Relaxed structures: Pm-3m KMgF3(110) on R-3m CuAlO2(01-12)

3 cells of KMgF3(110) on 4 of CuAlO2(01-12), with [1-10] along [2-1-10]; the film is strained by +1.5% and −0.8% in the plane and −0.2% along its normal. The learned potential PET-MAD placed the film on the substrate, for up to three pairs of terminations. DFT then relaxed up to 6 Å on each side of the interface, with the rest of the substrate held and the rest of the film rigid, and the same atoms of each slab alone.

The interface (32 Al, 32 Cu, 63 F, 21 K, 21 Mg and 64 O atoms), relaxed in r2SCAN+rVV10:
233
Lattice="5.6686 0 0 0 11.7613 0 0 0 51.2" pbc="T T F"
O 1.416 2.818 6.55
O 4.25 2.818 6.55
O 1.416 8.699 6.55
O 4.25 8.699 6.55
Cu 1.417 1.032 7.038
Cu 4.252 1.032 7.038
Cu 1.417 6.912 7.038
Cu 4.252 6.912 7.038
Al 2.834 3.791 7.114
Al 5.668 3.791 7.114
Al 2.834 9.671 7.114
Al 5.668 9.671 7.114
O 1.416 5.087 7.459
O 4.251 5.087 7.459
O 1.416 10.967 7.459
O 4.251 10.967 7.459
O 2.833 3.541 8.947
O 5.668 3.541 8.947
O 2.833 9.421 8.947
O 5.668 9.421 8.947
Cu 0.001 1.752 9.419
Cu 2.835 1.752 9.419
Al 1.416 4.711 9.389
Al 4.25 4.711 9.389
Cu 0.001 7.633 9.419
Cu 2.835 7.633 9.419
Al 1.416 10.591 9.389
Al 4.25 10.591 9.389
O 0 5.853 9.897
O 2.834 5.853 9.897
O 0 11.734 9.897
O 2.834 11.734 9.897
O 1.417 4.255 11.245
O 4.251 4.255 11.245
O 1.417 10.135 11.245
O 4.251 10.135 11.245
Cu 1.417 2.466 11.755
Cu 4.252 2.466 11.755
Al 0 5.406 11.755
Al 2.834 5.406 11.755
Cu 1.417 8.346 11.755
Cu 4.252 8.346 11.755
Al 0 11.286 11.755
Al 2.834 11.286 11.755
O 1.417 0.677 12.273
O 4.252 0.677 12.273
O 1.417 6.558 12.273
O 4.252 6.558 12.273
O 0 4.937 13.594
O 2.834 4.937 13.594
O 0 10.818 13.594
O 2.834 10.818 13.594
Al 1.417 0.208 14.112
Al 4.252 0.208 14.112
Cu 0 3.148 14.112
Cu 2.834 3.148 14.112
Al 1.417 6.089 14.112
Al 4.252 6.089 14.112
Cu 0 9.029 14.112
Cu 2.834 9.029 14.112
O 0 1.36 14.631
O 2.834 1.36 14.631
O 0 7.241 14.631
O 2.834 7.241 14.631
O 1.417 5.62 15.952
O 4.252 5.62 15.952
O 1.417 11.501 15.952
O 4.252 11.501 15.952
Al 0 0.891 16.47
Al 2.834 0.891 16.47
Cu 1.417 3.832 16.47
Cu 4.252 3.832 16.47
Al 0 6.772 16.47
Al 2.834 6.772 16.47
Cu 1.417 9.712 16.47
Cu 4.252 9.712 16.47
O 1.417 2.043 16.988
O 4.252 2.043 16.988
O 1.417 7.924 16.988
O 4.252 7.924 16.988
O 0 0.422 18.309
O 2.834 0.422 18.309
O 0 6.303 18.309
O 2.834 6.303 18.309
Al 1.417 1.574 18.828
Al 4.252 1.574 18.828
Cu 0 4.515 18.828
Cu 2.834 4.515 18.828
Al 1.417 7.455 18.828
Al 4.252 7.455 18.828
Cu 0 10.395 18.828
Cu 2.834 10.395 18.828
O 2.844 2.725 19.331
O 5.662 2.726 19.332
O 2.842 8.607 19.349
O 5.661 8.609 19.354
O 1.421 1.119 20.658
O 4.253 1.099 20.669
O 1.416 7.013 20.687
O 4.253 6.991 20.7
Cu 1.43 11.098 21.12
Al 2.851 2.256 21.178
Al 5.66 2.271 21.171
Cu 1.418 5.233 21.154
Cu 4.253 5.201 21.212
Al 2.845 8.136 21.212
Al 5.656 8.141 21.215
Cu 4.241 11.077 21.181
O 1.43 3.437 21.579
O 1.428 9.319 21.631
O 4.249 3.406 21.693
O 4.237 9.303 21.734
O 0.043 1.842 23.018
O 2.801 1.815 23.062
O 0.03 7.739 23.128
O 2.812 7.747 23.125
Cu 0.052 0.037 23.342
Al 1.436 3.152 23.366
Al 1.402 9.032 23.423
Cu 2.748 0.005 23.547
Cu 0.032 5.883 23.542
Cu 2.807 5.896 23.522
Al 4.262 3.014 23.603
Al 4.257 8.957 23.631
O 0.048 4.068 24.025
O 2.822 4.098 24.023
O 0.031 10.089 23.968
O 2.739 9.997 24.215
F 4.302 2.079 25.272
F 4.366 8.604 25.388
F 4.497 5.829 25.641
K 0.119 11.485 26.434
Mg 3.032 9.541 26.464
F 3.061 11.578 26.571
Mg 3.092 1.779 26.74
K 0.09 3.82 26.651
Mg 3.046 5.656 26.78
F 2.626 7.579 26.776
F 2.861 3.703 26.87
K 0.153 7.495 26.872
F 1.512 9.693 27.842
F 1.501 1.653 27.879
F 1.501 5.601 28.048
F 4.385 9.575 27.98
F 4.426 1.733 28.098
F 4.323 5.673 28.274
Mg 0.194 1.72 29.437
Mg 0.172 9.599 29.388
F 0.169 11.536 29.432
K 3.01 11.502 29.407
F 0.198 3.676 29.484
K 3.009 3.695 29.52
Mg 0.176 5.644 29.516
F 0.208 7.635 29.484
K 2.992 7.66 29.463
F 1.639 1.716 30.803
F 1.619 9.595 30.796
F 4.435 9.583 30.825
F 4.457 1.727 30.864
F 1.627 5.66 30.852
F 4.478 5.656 30.929
Mg 3.022 1.736 32.254
K 0.188 3.696 32.254
F 3.022 3.696 32.254
Mg 3.022 5.656 32.254
K 0.188 7.617 32.254
F 3.022 7.617 32.254
Mg 3.022 9.577 32.254
K 0.188 11.537 32.254
F 3.022 11.537 32.254
F 1.605 1.736 33.648
F 4.439 1.736 33.648
F 1.605 5.656 33.648
F 4.439 5.656 33.648
F 1.605 9.577 33.648
F 4.439 9.577 33.648
Mg 0.188 1.736 35.043
F 0.188 3.696 35.043
K 3.022 3.696 35.043
Mg 0.188 5.656 35.043
F 0.188 7.617 35.043
K 3.022 7.617 35.043
Mg 0.188 9.577 35.043
F 0.188 11.537 35.043
K 3.022 11.537 35.043
F 1.605 1.736 36.437
F 4.439 1.736 36.437
F 1.605 5.656 36.437
F 4.439 5.656 36.437
F 1.605 9.577 36.437
F 4.439 9.577 36.437
Mg 3.022 1.736 37.831
K 0.188 3.696 37.831
F 3.022 3.696 37.831
Mg 3.022 5.656 37.831
K 0.188 7.617 37.831
F 3.022 7.617 37.831
Mg 3.022 9.577 37.831
K 0.188 11.537 37.831
F 3.022 11.537 37.831
F 1.605 1.736 39.225
F 4.439 1.736 39.225
F 1.605 5.656 39.225
F 4.439 5.656 39.225
F 1.605 9.577 39.225
F 4.439 9.577 39.225
Mg 0.18 1.736 40.638
F 0.198 3.696 40.634
K 2.983 3.695 40.608
Mg 0.18 5.657 40.638
F 0.198 7.617 40.634
K 2.983 7.615 40.608
Mg 0.18 9.577 40.638
F 0.198 11.537 40.634
K 2.983 11.536 40.608
F 4.344 1.736 41.904
F 4.344 5.657 41.904
F 4.344 9.577 41.904
F 1.495 1.737 42.159
F 1.495 5.657 42.159
F 1.495 9.578 42.159
Mg 3.084 1.737 43.356
Mg 3.084 5.657 43.356
Mg 3.084 9.578 43.356
F 2.776 3.697 43.485
F 2.776 7.618 43.485
F 2.776 11.538 43.485
K 0.057 3.7 43.601
K 0.057 7.62 43.601
K 0.057 11.54 43.601
F 4.461 1.738 44.621
F 4.461 5.659 44.621
F 4.461 9.579 44.621

The strained slab of Pm-3m KMgF3(110) alone (63 F, 21 K and 21 Mg atoms), relaxed in r2SCAN+rVV10:
105
Lattice="5.6686 0 0 0 11.7613 0 0 0 33.6" pbc="T T F"
F 4.5 1.745 7.247
F 4.489 5.666 7.246
F 4.499 9.58 7.249
K 0.066 3.707 8.243
K 0.072 7.62 8.241
K 0.072 11.544 8.235
F 2.812 3.703 8.382
F 2.809 7.624 8.385
F 2.81 11.544 8.377
Mg 3.105 1.743 8.489
Mg 3.102 5.664 8.492
Mg 3.105 9.584 8.49
F 1.505 1.742 9.671
F 1.504 5.663 9.672
F 1.505 9.586 9.671
F 4.345 1.743 9.96
F 4.344 5.663 9.961
F 4.344 9.585 9.962
Mg 0.202 1.743 11.203
F 0.216 3.703 11.211
K 3.009 3.702 11.241
Mg 0.201 5.663 11.204
F 0.215 7.624 11.21
K 3.009 7.624 11.242
Mg 0.202 9.584 11.203
F 0.216 11.544 11.211
K 3.01 11.544 11.241
F 1.655 1.743 12.577
F 1.655 5.664 12.578
F 1.655 9.583 12.577
F 4.492 1.743 12.656
F 4.493 5.663 12.657
F 4.493 9.584 12.657
Mg 3.046 1.742 14.019
K 0.211 3.703 14.019
F 3.046 3.703 14.019
Mg 3.046 5.663 14.019
K 0.211 7.623 14.019
F 3.046 7.623 14.019
Mg 3.046 9.583 14.019
K 0.211 11.543 14.019
F 3.046 11.543 14.019
F 1.628 1.742 15.413
F 4.463 1.742 15.413
F 1.628 5.663 15.413
F 4.463 5.663 15.413
F 1.628 9.583 15.413
F 4.463 9.583 15.413
Mg 0.211 1.742 16.807
F 0.211 3.703 16.807
K 3.046 3.703 16.807
Mg 0.211 5.663 16.807
F 0.211 7.623 16.807
K 3.046 7.623 16.807
Mg 0.211 9.583 16.807
F 0.211 11.543 16.807
K 3.046 11.543 16.807
F 1.628 1.742 18.201
F 4.463 1.742 18.201
F 1.628 5.663 18.201
F 4.463 5.663 18.201
F 1.628 9.583 18.201
F 4.463 9.583 18.201
Mg 3.046 1.742 19.595
K 0.211 3.703 19.595
F 3.046 3.703 19.595
Mg 3.046 5.663 19.595
K 0.211 7.623 19.595
F 3.046 7.623 19.595
Mg 3.046 9.583 19.595
K 0.211 11.543 19.595
F 3.046 11.543 19.595
F 1.628 1.742 20.989
F 4.463 1.742 20.989
F 1.628 5.663 20.989
F 4.463 5.663 20.989
F 1.628 9.583 20.989
F 4.463 9.583 20.989
Mg 0.204 1.743 22.402
F 0.221 3.703 22.398
K 3.006 3.701 22.373
Mg 0.204 5.663 22.402
F 0.221 7.623 22.398
K 3.006 7.622 22.373
Mg 0.204 9.584 22.402
F 0.221 11.544 22.398
K 3.006 11.542 22.373
F 4.367 1.743 23.668
F 4.367 5.663 23.668
F 4.367 9.584 23.668
F 1.518 1.743 23.923
F 1.518 5.664 23.923
F 1.518 9.584 23.923
Mg 3.108 1.744 25.12
Mg 3.108 5.664 25.12
Mg 3.108 9.585 25.12
F 2.8 3.704 25.249
F 2.8 7.624 25.249
F 2.8 11.545 25.249
K 0.08 3.706 25.365
K 0.08 7.627 25.365
K 0.08 11.547 25.365
F 4.484 1.745 26.386
F 4.484 5.665 26.386
F 4.484 9.585 26.386
